Relaxed surfaces of PdCd (P4/mmm)

Miller indices refer to the conventional cell with roughly a = 3.0 Å, c = 3.6 Å. A slab's termination, or an adsorbate's site, needn't be the most stable one. Unless it was free, the lattice is the bulk crystal's, which may come from another functional.

A (101) slab (4 Cd and 4 Pd atoms), relaxed in RPBE:
8
Lattice="3.0987 0 0 0 4.8787 0 0 0 21.5602" pbc="T T F"
Cd 1.549 2.606 7.036
Pd 0 0.168 7.359
Pd 0 2.981 9.499
Cd 1.549 0.57 9.667
Cd 1.549 3.283 11.893
Pd 0 0.872 12.061
Pd 0 3.685 14.201
Cd 1.549 1.247 14.524

A (101) slab with H added as an adsorbate (8 Cd, 1 H and 8 Pd atoms), relaxed in RPBE with the first 8 atoms held:
17
Lattice="3.0987 4.8787 0 -3.0987 4.8787 0 0 0 21.5602" pbc="T T F"
Cd -1.549 2.606 5.786
Cd 1.549 2.606 5.786
Pd 0 0.168 6.109
Pd 0 5.047 6.109
Pd 0 2.981 8.249
Pd 0 7.86 8.249
Cd -1.549 5.449 8.417
Cd 1.549 5.449 8.417
Cd 1.549 3.325 10.63
Cd -1.549 3.322 10.668
Pd 0.002 0.917 10.792
Pd -0.002 5.796 10.792
Pd 0.033 3.745 13.016
Pd -0.033 8.623 13.016
Cd -1.549 6.115 13.241
Cd 1.549 6.21 13.257
H 1.549 3.434 13.903

A (101) slab with H added as an adsorbate (8 Cd, 1 H and 8 Pd atoms), relaxed in RPBE with the first 8 atoms held:
17
Lattice="3.0987 4.8787 0 -3.0987 4.8787 0 0 0 21.5602" pbc="T T F"
Cd -1.549 2.606 5.786
Cd 1.549 2.606 5.786
Pd 0 0.168 6.109
Pd 0 5.047 6.109
Pd 0 2.981 8.249
Pd 0 7.86 8.249
Cd -1.549 5.449 8.417
Cd 1.549 5.449 8.417
Cd -1.552 3.269 10.631
Cd 1.552 3.269 10.631
Pd 0 0.865 10.81
Pd 0 5.747 10.863
Pd 0 2.991 12.938
Pd 0 7.863 13.022
Cd -1.551 5.428 13.279
Cd 1.551 5.428 13.279
H 0 8.88 14.334

A (101) slab (8 Cd and 8 Pd atoms), relaxed in RPBE with the first 8 atoms held:
16
Lattice="3.0987 4.8787 0 -3.0987 4.8787 0 0 0 21.5602" pbc="T T F"
Cd -1.549 2.606 5.786
Cd 1.549 2.606 5.786
Pd 0 0.168 6.109
Pd 0 5.047 6.109
Pd 0 2.981 8.249
Pd 0 7.86 8.249
Cd -1.549 5.449 8.417
Cd 1.549 5.449 8.417
Cd -1.549 3.304 10.636
Cd 1.549 3.303 10.637
Pd 0 0.898 10.814
Pd 0 5.777 10.814
Pd 0 3.701 12.942
Pd 0 8.579 12.942
Cd -1.549 6.144 13.274
Cd 1.549 6.141 13.271
